Relaxed structures: Fm-3m Al(100) on I-42m Cu2CdSnS4(001)

4 cells of Al(100) on 1 of Cu2CdSnS4(001), with [01-1] along [100]; the film is strained by −1.2% and −1.2% in the plane and +1.5% along its normal. The learned potential PET-MAD placed the film on the substrate, for up to three pairs of terminations. DFT then relaxed up to 6 Å on each side of the interface, with the rest of the substrate held and the rest of the film rigid, and the same atoms of each slab alone.

The interface (24 Al, 5 Cd, 10 Cu, 20 S and 5 Sn atoms), relaxed in r2SCAN+rVV10:
64
Lattice="5.559 0 0 0 5.559 0 0 0 51.2" pbc="T T F"
Cu 0.001 2.786 6.747
S 4.006 1.345 6.827
S 1.565 4.215 6.826
Cd 0.002 0 8.332
Sn 2.784 2.78 8.361
S 1.438 1.434 9.889
S 4.131 4.121 9.888
Cu 0.003 2.775 11.063
Cu 2.784 5.553 11.06
S 4.217 1.342 12.26
S 1.342 4.217 12.26
Sn 0 0 13.78
Cd 2.78 2.78 13.78
S 1.342 1.342 15.3
S 4.217 4.217 15.3
Cu 2.78 0 16.494
Cu 0 2.78 16.494
S 4.122 1.437 17.689
S 1.437 4.122 17.689
Cd 0 0 19.208
Sn 2.78 2.78 19.208
S 1.437 1.437 20.728
S 4.122 4.122 20.728
Cu 2.78 0 21.922
Cu 0 2.78 21.922
S 4.217 1.342 23.117
S 1.342 4.217 23.117
Sn 0 0 24.637
Cd 2.78 2.78 24.637
S 1.342 1.342 26.156
S 4.217 4.217 26.156
Cu 5.558 2.779 27.339
Cu 2.779 5.558 27.337
S 4.132 1.425 28.518
S 1.426 4.132 28.519
Sn 2.779 2.777 30.044
Cd 5.557 5.557 30.045
S 1.436 1.409 31.582
S 4.127 4.139 31.583
Cu 0.001 2.772 32.77
Al 1.442 1.364 34.256
Al 4.12 4.179 34.256
Al 4.199 1.364 34.369
Al 1.364 4.179 34.369
Al 2.781 2.771 36.307
Al 0.002 5.551 36.327
Al 0.002 2.771 36.37
Al 2.781 5.551 36.366
Al 1.395 1.377 38.404
Al 4.171 1.386 38.431
Al 1.393 4.156 38.431
Al 4.168 4.164 38.404
Al 0.002 2.771 40.464
Al 2.782 2.771 40.464
Al 0.002 5.551 40.464
Al 2.782 5.551 40.464
Al 1.39 1.38 42.498
Al 4.169 1.38 42.498
Al 1.39 4.16 42.498
Al 4.169 4.16 42.498
Al 0.001 2.768 44.545
Al 2.78 2.768 44.545
Al 0.001 5.548 44.545
Al 2.78 5.548 44.545

The slab of I-42m Cu2CdSnS4(001) alone (5 Cd, 10 Cu, 20 S and 5 Sn atoms), relaxed in r2SCAN+rVV10:
40
Lattice="5.559 0 0 0 5.559 0 0 0 38.4" pbc="T T F"
Cu 0.001 2.786 6.737
S 4.006 1.345 6.816
S 1.565 4.215 6.816
Cd 0.002 0 8.322
Sn 2.784 2.78 8.351
S 1.438 1.434 9.878
S 4.131 4.121 9.878
Cu 2.784 5.553 11.05
Cu 0.003 2.775 11.053
S 4.217 1.342 12.25
S 1.342 4.217 12.25
Sn 0 0 13.77
Cd 2.78 2.78 13.77
S 1.342 1.342 15.289
S 4.217 4.217 15.289
Cu 2.78 0 16.484
Cu 0 2.78 16.484
S 4.122 1.437 17.678
S 1.437 4.122 17.678
Cd 0 0 19.198
Sn 2.78 2.78 19.198
S 1.437 1.437 20.718
S 4.122 4.122 20.718
Cu 2.78 0 21.912
Cu 0 2.78 21.912
S 4.217 1.342 23.107
S 1.342 4.217 23.107
Sn 0 0 24.626
Cd 2.78 2.78 24.626
S 1.342 1.342 26.146
S 4.217 4.217 26.146
Cu 0 2.778 27.343
Cu 2.779 5.557 27.34
S 4.122 1.435 28.526
S 1.434 4.125 28.527
Cd 5.556 0.001 30.071
Sn 2.777 2.78 30.051
S 1.558 1.343 31.6
S 3.998 4.215 31.6
Cu 5.558 2.779 31.684

The strained slab of Fm-3m Al(100) alone (24 Al atoms), relaxed in r2SCAN+rVV10:
24
Lattice="5.559 0 0 0 5.559 0 0 0 24" pbc="T T F"
Al 1.398 1.382 6.862
Al 4.177 1.382 6.862
Al 1.398 4.161 6.862
Al 4.177 4.161 6.862
Al 0.008 2.771 8.892
Al 2.788 2.771 8.892
Al 0.008 5.551 8.892
Al 2.788 5.551 8.892
Al 1.398 1.382 10.972
Al 4.178 1.382 10.972
Al 1.398 4.161 10.972
Al 4.178 4.161 10.972
Al 0.009 2.772 13.017
Al 2.788 2.772 13.017
Al 0.009 5.551 13.017
Al 2.788 5.551 13.017
Al 1.397 1.381 15.051
Al 4.176 1.381 15.051
Al 1.397 4.16 15.051
Al 4.176 4.16 15.051
Al 0.007 2.769 17.098
Al 2.787 2.769 17.098
Al 0.007 5.548 17.098
Al 2.787 5.548 17.098
